Relaxed point defects in ZnGa2Te4 (I-4)

Each is one defect in a periodic cell, named by the atoms that it adds and removes. Nearby atoms may have rearranged, and its site needn't be the most stable one. Unless it was free, the lattice is the bulk crystal's, which may come from another functional.

Te in place of one Ga atom (Ga15Te33Zn8, charge +1), relaxed in r2SCAN:
56
Lattice="-12.0379 0 0 0 -12.0379 0 -6.019 -6.019 11.8965" pbc="T T T"
Zn -6.017 -0.019 -0.001
Te -10.262 -10.788 1.42
Te -1.686 -7.359 1.546
Te -1.596 -1.446 1.545
Te -4.426 -10.612 1.577
Te -7.612 -7.457 1.554
Te -10.436 -4.586 1.569
Te -4.402 -4.617 1.58
Te -7.602 -1.446 1.589
Te -11.976 -9.096 3.045
Ga -6.023 -9.026 2.97
Ga -12.038 -3.007 2.963
Ga -5.997 -3.032 3.022
Te -10.501 -13.434 4.378
Te -4.435 -13.435 4.405
Te -13.96 -10.905 4.447
Te -7.598 -10.596 4.385
Te -4.471 -7.427 4.383
Te -13.605 -4.588 4.382
Te -7.62 -4.602 4.402
Te -10.176 -7.084 4.456
Zn -15.04 -15.049 5.972
Zn -9.049 -15.017 5.962
Ga -12.129 -12.089 5.97
Ga -6.03 -12.014 5.971
Zn -8.986 -8.958 5.962
Zn -3.073 -9.042 5.971
Ga -6.041 -6.029 5.975
Ga -12.002 -5.943 5.98
Te -10.669 -10.427 7.445
Te -7.425 -13.618 7.528
Te -13.404 -7.634 7.469
Te -4.606 -4.448 7.524
Te -13.456 -13.669 7.61
Te -4.649 -10.449 7.586
Te -7.394 -7.601 7.605
Te -10.628 -4.376 7.59
Ga -9.056 -12.012 8.849
Ga -15.063 -12.042 8.933
Ga -15.018 -6.048 8.856
Ga -9.033 -6.003 8.929
Te -13.436 -16.499 10.276
Te -7.444 -16.438 10.317
Te -16.64 -13.652 10.321
Te -10.597 -13.589 10.318
Te -7.488 -10.457 10.307
Te -13.476 -10.444 10.311
Te -16.588 -7.632 10.284
Te -10.604 -7.611 10.313
Ga -14.976 -15.037 11.816
Zn -6.048 -6.078 11.817
Ga -9.07 -15.069 11.865
Zn -18.031 -12.007 11.859
Zn -12.041 -12.017 11.888
Ga -15.034 -9.031 11.893
Ga -9.048 -9.04 11.883

Ga in place of one Te atom (Ga17Te31Zn8, charge +1), relaxed in r2SCAN:
56
Lattice="-12.0379 0 0 0 -12.0379 0 -6.019 -6.019 11.8965" pbc="T T T"
Ga -2.948 -9.11 0.021
Zn -5.969 -6.119 0.041
Zn -11.986 -6.011 0.086
Ga -3 -3.002 0.074
Te -7.609 -1.439 1.545
Te -10.429 -10.657 1.581
Te -4.401 -10.679 1.564
Te -7.628 -7.475 1.588
Te -1.599 -7.47 1.58
Te -4.431 -4.605 1.614
Te -10.316 -4.537 1.56
Te -1.577 -1.404 1.61
Ga -12.081 -9.101 2.929
Ga -5.99 -9.056 2.917
Ga -6.054 -3.033 2.983
Ga -11.954 -2.932 2.988
Te -13.736 -10.61 4.317
Te -7.602 -10.641 4.329
Te -10.568 -7.414 4.31
Te -13.566 -4.598 4.289
Te -4.52 -13.462 4.4
Te -4.484 -7.415 4.356
Te -7.646 -4.548 4.448
Te -10.517 -13.324 4.497
Zn -8.694 -8.636 5.562
Zn -3.059 -9.007 5.921
Zn -3.043 -3.078 5.851
Zn -9.068 -14.953 6.019
Ga -6.067 -12.027 6.003
Ga -12.243 -11.896 6.022
Ga -12.063 -5.981 5.952
Ga -6.034 -6.003 5.951
Te -13.516 -13.726 7.487
Te -4.603 -10.467 7.538
Te -13.444 -7.619 7.486
Te -10.635 -4.454 7.545
Te -4.593 -4.45 7.503
Te -7.573 -13.455 7.621
Te -7.413 -7.637 7.557
Ga -11.162 -10.913 8.063
Ga -15.09 -12.149 8.861
Ga -15.025 -6.017 8.893
Ga -9.048 -6.04 8.925
Ga -9.13 -11.872 9.139
Te -13.338 -10.612 10.176
Te -13.472 -16.471 10.32
Te -7.423 -16.508 10.289
Te -10.588 -7.698 10.297
Te -16.587 -7.629 10.268
Te -10.565 -13.73 10.396
Te -16.661 -13.637 10.355
Te -7.41 -10.413 10.447
Ga -14.964 -8.997 11.807
Ga -15.067 -15.07 11.894
Zn -18.041 -6.057 11.88
Zn -12.027 -6.051 11.852

Ga in place of one Te atom (Ga17Te31Zn8, charge +3), relaxed in r2SCAN:
56
Lattice="-12.0379 0 0 0 -12.0379 0 -6.019 -6.019 11.8965" pbc="T T T"
Ga -9.033 -9.053 0.001
Ga -2.991 -9.126 0.046
Ga -3.024 -3.072 0.047
Ga -9.02 -2.965 0.004
Zn -6.075 -0.012 0
Zn -5.968 -6.059 0.056
Zn -11.97 -6.045 0.053
Te -1.606 -1.44 1.548
Te -10.411 -10.668 1.571
Te -4.418 -10.7 1.589
Te -7.619 -7.471 1.566
Te -1.604 -7.47 1.57
Te -10.362 -4.596 1.584
Te -4.403 -4.636 1.628
Te -7.614 -1.437 1.598
Ga -12.009 -9.061 2.885
Ga -6.022 -9.071 2.925
Ga -12.037 -3.03 2.913
Ga -6.017 -3.026 2.983
Te -13.677 -10.55 4.332
Te -10.52 -7.402 4.311
Te -4.482 -7.443 4.335
Te -13.613 -4.601 4.338
Te -4.442 -13.464 4.382
Te -10.48 -13.436 4.372
Te -7.617 -10.653 4.365
Te -7.597 -4.61 4.384
Zn -8.701 -8.66 5.621
Ga -12.409 -12.307 5.675
Zn -3.122 -9.028 5.929
Ga -12.036 -5.98 5.916
Ga -5.993 -6.003 5.945
Zn -9.086 -3.055 5.935
Zn -3.011 -3.047 5.931
Ga -5.995 -12.023 5.95
Te -13.503 -7.584 7.45
Te -7.4 -13.686 7.471
Te -4.576 -4.456 7.533
Te -10.659 -4.45 7.536
Te -13.427 -13.676 7.592
Te -4.63 -10.454 7.551
Te -7.379 -7.618 7.563
Ga -11.57 -9.602 8.293
Ga -15.098 -12.081 8.894
Ga -9.028 -6.022 8.874
Ga -15.051 -6.007 8.97
Ga -8.615 -12.413 9.328
Te -13.461 -16.456 10.313
Te -7.464 -16.503 10.309
Te -16.633 -13.654 10.33
Te -10.593 -13.686 10.347
Te -13.476 -10.527 10.337
Te -7.397 -10.415 10.344
Te -16.613 -7.628 10.304
Te -10.592 -7.643 10.315
Zn -6.01 -6.041 11.88

Ga in place of one Te atom (Ga17Te31Zn8, charge -3), relaxed in r2SCAN:
56
Lattice="-12.0379 0 0 0 -12.0379 0 -6.019 -6.019 11.8965" pbc="T T T"
Ga -8.955 -9.058 0.036
Zn -6.004 -6.083 0.037
Ga -2.956 -3.032 0.05
Zn -12.009 -0.08 0.029
Te -1.599 -7.453 1.537
Te -7.628 -1.42 1.525
Te -10.425 -10.631 1.593
Te -4.41 -10.611 1.554
Te -10.441 -4.625 1.559
Te -4.434 -4.591 1.615
Te -7.564 -7.455 1.667
Te -1.58 -1.498 1.667
Ga -12.043 -9.042 2.939
Ga -6.062 -2.984 2.95
Ga -5.93 -9.028 3.039
Ga -12.031 -3.115 3.059
Te -13.656 -10.686 4.2
Te -10.414 -7.378 4.182
Te -10.547 -13.494 4.419
Te -4.511 -13.427 4.369
Te -7.561 -10.545 4.416
Te -7.63 -4.55 4.37
Te -4.374 -7.447 4.513
Te -13.601 -4.703 4.515
Zn -3.085 -15.051 5.965
Zn -9.043 -14.998 5.992
Ga -6.082 -12.05 6.002
Ga -12.029 -11.851 6.02
Zn -14.863 -9.152 5.965
Zn -9.095 -8.948 5.958
Ga -11.953 -6.26 5.983
Ga -5.991 -5.881 5.97
Ga -10.732 -10.163 7.206
Te -13.471 -13.62 7.467
Te -4.564 -10.487 7.53
Te -12.884 -8.225 7.518
Te -7.38 -7.546 7.468
Te -10.62 -4.531 7.523
Te -4.804 -4.201 7.534
Te -7.66 -13.405 7.605
Ga -14.909 -6.117 8.48
Ga -9.459 -11.607 8.82
Ga -15.04 -12.109 8.914
Ga -8.974 -6.043 8.923
Te -13.533 -16.468 10.294
Te -10.618 -13.598 10.307
Te -7.499 -10.432 10.319
Te -16.599 -7.564 10.29
Te -7.445 -16.497 10.373
Te -16.602 -13.652 10.373
Te -13.506 -10.516 10.378
Te -10.538 -7.607 10.381
Zn -12.075 -17.988 11.84
Ga -9.064 -15.027 11.856
Zn -6.05 -12.017 11.851
Ga -15.126 -9.002 11.859

Ga in place of one Te atom (Ga17Te31Zn8, charge +2, atomic moments summing to 0.6 μB), relaxed in r2SCAN:
56
Lattice="-12.0379 0 0 0 -12.0379 0 -6.019 -6.019 11.8965" pbc="T T T"
Ga -9.046 -9.051 0
Ga -2.939 -9.104 0.009
Zn -5.965 -6.114 0.069
Zn -12.005 -6.004 0.07
Ga -3.01 -2.992 0.067
Te -10.324 -4.534 1.547
Te -10.428 -10.663 1.577
Te -4.388 -10.671 1.567
Te -7.634 -7.471 1.594
Te -1.6 -7.466 1.582
Te -4.414 -4.598 1.622
Te -7.599 -1.425 1.554
Te -1.576 -1.391 1.602
Ga -12.062 -9.094 2.913
Ga -5.989 -9.052 2.919
Ga -6.042 -3.026 2.981
Ga -11.965 -2.936 2.963
Te -7.604 -10.638 4.331
Te -10.556 -7.4 4.293
Te -13.57 -4.58 4.296
Te -4.506 -13.442 4.4
Te -13.692 -10.604 4.369
Te -4.47 -7.419 4.353
Te -7.631 -4.558 4.433
Te -10.497 -13.344 4.491
Zn -8.69 -8.627 5.559
Zn -3.074 -9.005 5.939
Ga -12.057 -5.985 5.937
Ga -6.009 -5.987 5.943
Zn -3.038 -3.063 5.852
Zn -9.067 -15.001 6.003
Ga -12.24 -12.014 5.994
Ga -6.06 -12.015 5.996
Te -13.497 -13.747 7.54
Te -4.602 -10.469 7.547
Te -13.431 -7.623 7.481
Te -7.393 -7.623 7.542
Te -10.638 -4.458 7.541
Te -4.579 -4.431 7.509
Te -7.585 -13.463 7.598
Ga -11.279 -10.916 8.16
Ga -15.11 -12.157 8.881
Ga -9.053 -6.054 8.901
Ga -15.009 -6.014 8.887
Ga -9.099 -11.93 9.143
Te -13.36 -10.621 10.204
Te -13.469 -16.464 10.318
Te -7.439 -16.511 10.272
Te -10.603 -7.695 10.295
Te -16.594 -7.622 10.251
Te -16.678 -13.65 10.363
Te -10.596 -13.722 10.394
Te -7.424 -10.389 10.418
Ga -14.986 -8.953 11.825
Zn -12.023 -6.036 11.855
Zn -6.002 -6.049 11.864

Ga in place of one Zn atom (Ga17Te32Zn7, charge -1), relaxed in r2SCAN:
56
Lattice="-12.0379 0 0 0 -12.0379 0 -6.019 -6.019 11.8965" pbc="T T T"
Ga -9.062 -8.971 0.012
Zn -6.003 -6.101 0.02
Ga -3.107 -3.036 0.035
Ga -11.888 -0.386 0.192
Te -10.479 -4.498 1.525
Te -7.632 -1.419 1.533
Te -4.429 -10.585 1.564
Te -7.623 -7.435 1.585
Te -1.606 -7.42 1.55
Te -4.466 -4.649 1.592
Te -10.386 -10.487 1.661
Te -1.919 -1.513 1.798
Ga -6.03 -3.006 2.93
Ga -12.031 -8.951 2.972
Ga -6.055 -9.046 2.98
Ga -12.136 -3.017 2.977
Te -4.42 -13.466 4.3
Te -10.523 -13.45 4.349
Te -10.415 -7.419 4.35
Te -7.56 -10.67 4.397
Te -13.618 -10.554 4.364
Te -4.478 -7.429 4.373
Te -13.562 -4.667 4.426
Te -7.62 -4.548 4.373
Ga -12.06 -12.008 5.93
Zn -9.01 -9.061 5.901
Ga -6.043 -5.989 5.93
Zn -3.007 -3.026 5.885
Zn -9.038 -14.985 5.958
Ga -5.93 -12.083 5.998
Zn -15.045 -8.978 5.968
Ga -11.918 -6.02 5.994
Te -13.476 -13.601 7.49
Te -10.639 -10.437 7.506
Te -13.396 -7.576 7.514
Te -7.444 -7.586 7.499
Te -4.615 -4.409 7.494
Te -7.464 -13.618 7.576
Te -4.597 -10.394 7.562
Te -10.577 -4.386 7.576
Ga -15.004 -5.985 8.832
Ga -15.032 -11.993 8.91
Ga -9.061 -12.029 8.909
Ga -8.982 -5.987 8.949
Te -16.5 -7.766 9.999
Te -13.517 -16.433 10.332
Te -10.585 -13.654 10.316
Te -16.63 -13.578 10.306
Te -13.407 -10.502 10.338
Te -7.516 -10.403 10.328
Te -10.614 -7.586 10.309
Te -7.368 -16.578 10.431
Ga -15.021 -9.014 11.793
Zn -12.043 -18.033 11.877
Ga -8.977 -15.078 11.867
Zn -6.034 -11.993 11.873

Ga in place of one Zn atom (Ga33Te64Zn15, charge +1), relaxed in r2SCAN:
112
Lattice="0 -12.0379 -11.8965 -12.0379 0 -11.8965 12.0379 0 -11.8965" pbc="T T T"
Te -1.574 -10.628 -31.302
Zn -3.016 -9.029 -29.732
Zn 3.012 -9.034 -29.729
Te -1.404 -7.605 -28.159
Te -4.617 -10.455 -28.15
Te 1.403 -10.446 -28.149
Ga 3.005 -12.036 -26.769
Ga 3.01 -6.031 -26.773
Te -7.443 -10.455 -25.365
Te -1.433 -10.45 -25.366
Te 4.581 -10.444 -25.372
Te -4.58 -7.611 -25.362
Te 1.44 -7.615 -25.364
Te -1.43 -4.436 -25.373
Zn 6.001 -12.033 -23.793
Ga -3.001 -9.029 -23.794
Ga 3.01 -9.036 -23.789
Ga 9.008 -9.013 -23.755
Zn -6.017 -6.02 -23.791
Zn -0.009 -6.038 -23.793
Zn 6.02 -6.022 -23.792
Ga 3.037 -3.028 -23.756
Te -10.446 -10.609 -22.216
Te -4.418 -10.606 -22.218
Te 1.598 -10.611 -22.214
Te 7.609 -10.613 -22.207
Te -7.633 -7.45 -22.205
Te -1.609 -7.444 -22.205
Te 4.415 -7.446 -22.213
Te -4.408 -4.583 -22.208
Te 1.592 -4.598 -22.215
Te -1.598 -1.422 -22.211
Ga -6.007 -9.021 -20.828
Ga -0.002 -9.029 -20.833
Ga 6.009 -9.024 -20.814
Ga 12.002 -9.011 -20.795
Ga 0.033 -3.021 -20.793
Te -7.582 -10.607 -19.419
Te -1.577 -10.62 -19.429
Te 4.439 -10.626 -19.419
Te -10.463 -7.448 -19.416
Te -4.441 -7.425 -19.425
Te 1.57 -7.438 -19.425
Te 7.593 -7.442 -19.415
Te -7.593 -4.613 -19.424
Te -1.573 -4.592 -19.42
Te 4.45 -4.598 -19.415
Te -4.454 -1.434 -19.416
Te 1.579 -1.411 -19.404
Zn -3.011 -9.027 -17.859
Zn 3.01 -9.022 -17.85
Ga 6.021 -12.028 -17.843
Ga -6.017 -6.019 -17.844
Ga 0.012 -6.016 -17.844
Ga 6.021 -6.02 -17.841
Ga 12.028 -6.019 -17.844
Zn -3.012 -3.01 -17.833
Zn 3.017 -3.013 -17.835
Zn 9.027 -3.019 -17.849
Ga 0.001 -0.001 -17.819
Ga 6.019 -0.009 -17.845
Te -4.608 -10.451 -16.262
Te 1.394 -10.45 -16.272
Te -7.42 -7.601 -16.263
Te -1.425 -7.59 -16.274
Te 4.607 -7.599 -16.267
Te -10.616 -4.442 -16.271
Te -4.625 -4.43 -16.258
Te 1.398 -4.426 -16.258
Te 7.425 -4.433 -16.26
Te -7.434 -1.583 -16.266
Te -1.41 -1.587 -16.256
Te 4.611 -1.576 -16.259
Ga 3.023 -12.004 -14.909
Ga -3.013 -6.004 -14.879
Ga 3.014 -6.007 -14.887
Ga 9.023 -6.026 -14.885
Ga -3.007 0.001 -14.873
Ga 9.013 -0.033 -14.908
Te -1.435 -10.45 -13.471
Te -4.571 -7.621 -13.479
Te 1.434 -7.603 -13.48
Te -7.459 -4.421 -13.48
Te -1.438 -4.428 -13.466
Te 4.583 -4.429 -13.464
Te -10.597 -1.592 -13.471
Te -4.578 -1.597 -13.477
Te 1.435 -1.59 -13.471
Te 7.445 -1.587 -13.472
Ga 3.028 -9.005 -11.932
Zn 0.009 -6.006 -11.897
Ga -3.006 -3.001 -11.893
Ga 3.004 -3.007 -11.898
Ga 9.013 -3.031 -11.931
Zn -6.002 -0.012 -11.896
Zn 0 -0.002 -11.896
Te -1.602 -7.432 -10.313
Te -4.42 -4.586 -10.324
Te 1.604 -4.588 -10.314
Te -7.617 -1.422 -10.305
Te -1.605 -1.42 -10.311
Te 4.412 -1.426 -10.315
Ga -6.009 -3.012 -8.918
Ga 0 -3.006 -8.937
Ga 6.006 -3.013 -8.933
Te -1.569 -4.601 -7.529
Te -4.437 -1.413 -7.522
Te 1.579 -1.419 -7.533
Zn 3.011 -3.012 -5.963
Ga 0.001 0 -5.972
Te -1.399 -1.583 -4.381
Ga 0.001 -0.003 -0.003

One Zn vacancy (Ga32Te64Zn15, charge -2), relaxed in r2SCAN:
111
Lattice="0 -12.0379 -11.8965 -12.0379 0 -11.8965 12.0379 0 -11.8965" pbc="T T T"
Te -1.527 -10.585 -31.352
Zn -2.982 -9.046 -29.765
Te -4.601 -10.462 -28.183
Te 1.402 -10.454 -28.182
Te -1.411 -7.592 -28.171
Ga 3.007 -12.029 -26.792
Ga -2.999 -6.014 -26.763
Te -1.446 -10.455 -25.368
Te 4.577 -10.453 -25.368
Te -7.464 -10.44 -25.362
Te -4.584 -7.611 -25.372
Te 1.433 -7.604 -25.375
Te -1.462 -4.419 -25.351
Zn -6.047 -12.033 -23.799
Ga -3.019 -9.031 -23.79
Ga 3.007 -9.018 -23.803
Zn -6.02 -6.021 -23.786
Zn 0 -5.996 -23.795
Ga -9.043 -9.075 -23.724
Ga -2.994 -2.968 -23.724
Te -10.527 -10.624 -22.318
Te -1.517 -1.416 -22.315
Te -4.423 -10.615 -22.213
Te 1.598 -10.604 -22.217
Te 7.636 -10.59 -22.244
Te -1.602 -7.453 -22.216
Te -7.609 -7.438 -22.21
Te 4.413 -7.443 -22.217
Te -4.431 -4.602 -22.21
Te 1.602 -4.582 -22.234
Ga 6.029 -9.04 -20.858
Ga -0.085 -3.014 -20.896
Ga -6.033 -9.033 -20.827
Ga -0.007 -9.031 -20.817
Te 1.53 -1.452 -19.454
Te -4.414 -1.41 -19.452
Te -7.622 -10.63 -19.449
Te -1.573 -10.623 -19.406
Te 4.463 -10.62 -19.426
Te -4.453 -7.455 -19.409
Te -10.461 -7.403 -19.408
Te 1.568 -7.449 -19.407
Te 7.589 -7.447 -19.426
Te -7.584 -4.584 -19.41
Te -1.578 -4.636 -19.412
Te 4.452 -4.59 -19.426
Ga -6.033 -12.015 -17.859
Zn -9.032 -9.018 -17.867
Ga 6.019 -6.02 -17.854
Zn -3.003 -3.02 -17.87
Zn 2.982 -2.994 -17.869
Ga -6.004 -0.026 -17.862
Ga -0.001 -0.001 -17.881
Zn 2.999 -9.062 -17.839
Zn -3.017 -9.037 -17.817
Ga -12.014 -5.995 -17.824
Ga -6.019 -6.019 -17.845
Ga -0.024 -6.043 -17.828
Zn -9.023 -3.005 -17.818
Te -4.633 -10.458 -16.264
Te -7.442 -7.591 -16.27
Te 4.6 -7.596 -16.275
Te -4.596 -4.444 -16.274
Te 1.406 -4.446 -16.275
Te 7.435 -4.443 -16.274
Te -7.409 -1.579 -16.266
Te -1.403 -1.586 -16.284
Te 4.598 -1.578 -16.285
Te 1.435 -10.49 -16.244
Te -1.395 -7.64 -16.227
Te -10.648 -4.393 -16.224
Ga -9.032 -5.998 -14.878
Ga -3.008 -6.035 -14.877
Ga 2.996 -6.024 -14.868
Ga -3.007 -0.008 -14.897
Ga -2.995 -11.962 -14.807
Ga -9.042 -0.074 -14.808
Te -4.584 -7.603 -13.469
Te 1.464 -7.62 -13.454
Te -7.455 -4.432 -13.469
Te -1.432 -4.433 -13.477
Te 4.583 -4.43 -13.476
Te -4.577 -1.584 -13.473
Te 1.447 -1.586 -13.473
Te 7.467 -1.599 -13.465
Te -1.385 -10.567 -13.366
Te -10.65 -1.466 -13.362
Ga -2.942 -9.061 -11.981
Ga -9.095 -2.977 -11.979
Zn -6.021 -6.018 -11.912
Zn 0.001 -6.044 -11.898
Ga -3.008 -3.019 -11.906
Ga 3.02 -3.008 -11.894
Zn 0.001 -0.002 -11.898
Zn 6.047 -0.007 -11.904
Te -1.604 -7.455 -10.337
Te -4.415 -4.595 -10.321
Te 1.599 -4.584 -10.319
Te -7.639 -1.445 -10.344
Te -1.6 -1.434 -10.319
Te 4.422 -1.423 -10.317
Ga 0.086 -9.021 -9.001
Ga -6.029 -2.996 -8.962
Ga 0.007 -3.005 -8.919
Ga 6.033 -3.005 -8.932
Te -1.567 -4.589 -7.51
Te -4.462 -1.42 -7.526
Te 1.578 -1.416 -7.509
Zn -2.998 -2.979 -5.94
Ga 0.001 -0.001 -5.92
Te -1.436 -1.547 -4.346

Zn in place of one Ga atom (Ga31Te64Zn17, charge -1), relaxed in r2SCAN:
112
Lattice="0 -12.0379 -11.8965 -12.0379 0 -11.8965 12.0379 0 -11.8965" pbc="T T T"
Te -1.571 -10.62 -31.316
Zn -2.99 -9.058 -29.769
Ga -6.004 -12.029 -29.742
Zn 2.984 -9.048 -29.714
Ga 0.011 -6.032 -29.738
Te -4.607 -10.458 -28.157
Te 1.406 -10.446 -28.16
Te -1.411 -7.603 -28.167
Ga 2.995 -11.996 -26.806
Ga 3.005 -6.025 -26.771
Te -1.444 -10.455 -25.385
Te 4.592 -10.453 -25.361
Te -7.46 -10.445 -25.359
Te -4.579 -7.608 -25.368
Te 1.43 -7.612 -25.366
Te -1.443 -4.437 -25.369
Zn 6.021 -12.032 -23.791
Ga -3.004 -9.042 -23.806
Ga 3.017 -9.026 -23.804
Ga 9.032 -9.025 -23.777
Zn 0.004 -6.021 -23.795
Ga -2.996 -3.004 -23.785
Ga 3.01 -3.013 -23.778
Zn 0.001 -0.002 -23.771
Te -10.447 -10.596 -22.201
Te -4.428 -10.602 -22.22
Te 1.591 -10.602 -22.228
Te 7.621 -10.615 -22.212
Te -7.621 -7.445 -22.212
Te -1.609 -7.449 -22.219
Te 4.417 -7.447 -22.209
Te -4.424 -4.585 -22.218
Te 1.592 -4.597 -22.221
Te -1.599 -1.434 -22.197
Ga -6.026 -9.031 -20.82
Ga 0 -9.022 -20.831
Ga 6.028 -9.027 -20.827
Ga 11.999 -9.036 -20.795
Ga 0.034 -2.998 -20.797
Te -7.594 -10.617 -19.416
Te -1.571 -10.616 -19.419
Te 4.451 -10.62 -19.424
Te -10.465 -7.442 -19.423
Te -4.451 -7.436 -19.42
Te 1.571 -7.438 -19.412
Te 7.594 -7.439 -19.415
Te -7.586 -4.602 -19.42
Te -1.572 -4.601 -19.424
Te 4.447 -4.6 -19.413
Te -4.441 -1.422 -19.416
Te 1.57 -1.423 -19.418
Ga 6.021 -6.019 -17.857
Zn 2.99 -2.984 -17.87
Zn -3.012 -9.024 -17.844
Zn 3.017 -9.03 -17.846
Ga -6.017 -6.017 -17.836
Ga -0.007 -6.005 -17.843
Zn -9.027 -3.017 -17.844
Zn -2.982 -2.993 -17.819
Zn 9.02 -3.013 -17.846
Zn 0.001 0 -17.842
Ga 6.005 -0.007 -17.843
Te -4.615 -10.456 -16.266
Te 1.408 -10.454 -16.261
Te -7.43 -7.593 -16.27
Te -1.413 -7.595 -16.265
Te 4.612 -7.595 -16.267
Te -10.633 -4.435 -16.258
Te -4.613 -4.437 -16.265
Te 1.404 -4.429 -16.264
Te 7.417 -4.436 -16.261
Te -7.429 -1.575 -16.273
Te -1.413 -1.585 -16.268
Te 4.605 -1.578 -16.262
Ga -3.015 -12.035 -14.872
Ga -3.007 -6.009 -14.874
Ga 3.007 -6.011 -14.89
Ga 9.028 -6.023 -14.891
Ga -2.999 -0.041 -14.907
Te -1.439 -10.455 -13.459
Te -4.573 -7.609 -13.467
Te 1.444 -7.604 -13.473
Te -7.462 -4.432 -13.468
Te -1.428 -4.428 -13.469
Te 4.581 -4.43 -13.473
Te -10.594 -1.584 -13.46
Te -4.594 -1.591 -13.465
Te 1.448 -1.582 -13.488
Te 7.46 -1.594 -13.464
Ga 2.997 -9.031 -11.887
Zn -6.019 -6.021 -11.896
Zn -0.004 -6.021 -11.899
Zn 6.018 -6.02 -11.899
Ga -3.014 -3.01 -11.909
Ga 3.007 -2.995 -11.908
Zn -6.023 -0.011 -11.894
Zn -0.002 -0.002 -11.919
Te -1.599 -7.432 -10.319
Te -4.422 -4.583 -10.318
Te 1.602 -4.582 -10.329
Te -7.629 -1.418 -10.309
Te -1.598 -1.431 -10.325
Te 4.42 -1.428 -10.316
Ga -6.03 -3.007 -8.93
Ga -0.003 -3.013 -8.934
Ga 6.023 -3.003 -8.924
Te -1.568 -4.603 -7.515
Te -4.45 -1.418 -7.524
Te 1.572 -1.423 -7.522
Ga 0.001 0.001 -5.948
Te -1.416 -1.577 -4.371
Ga 3.014 0.001 -2.977
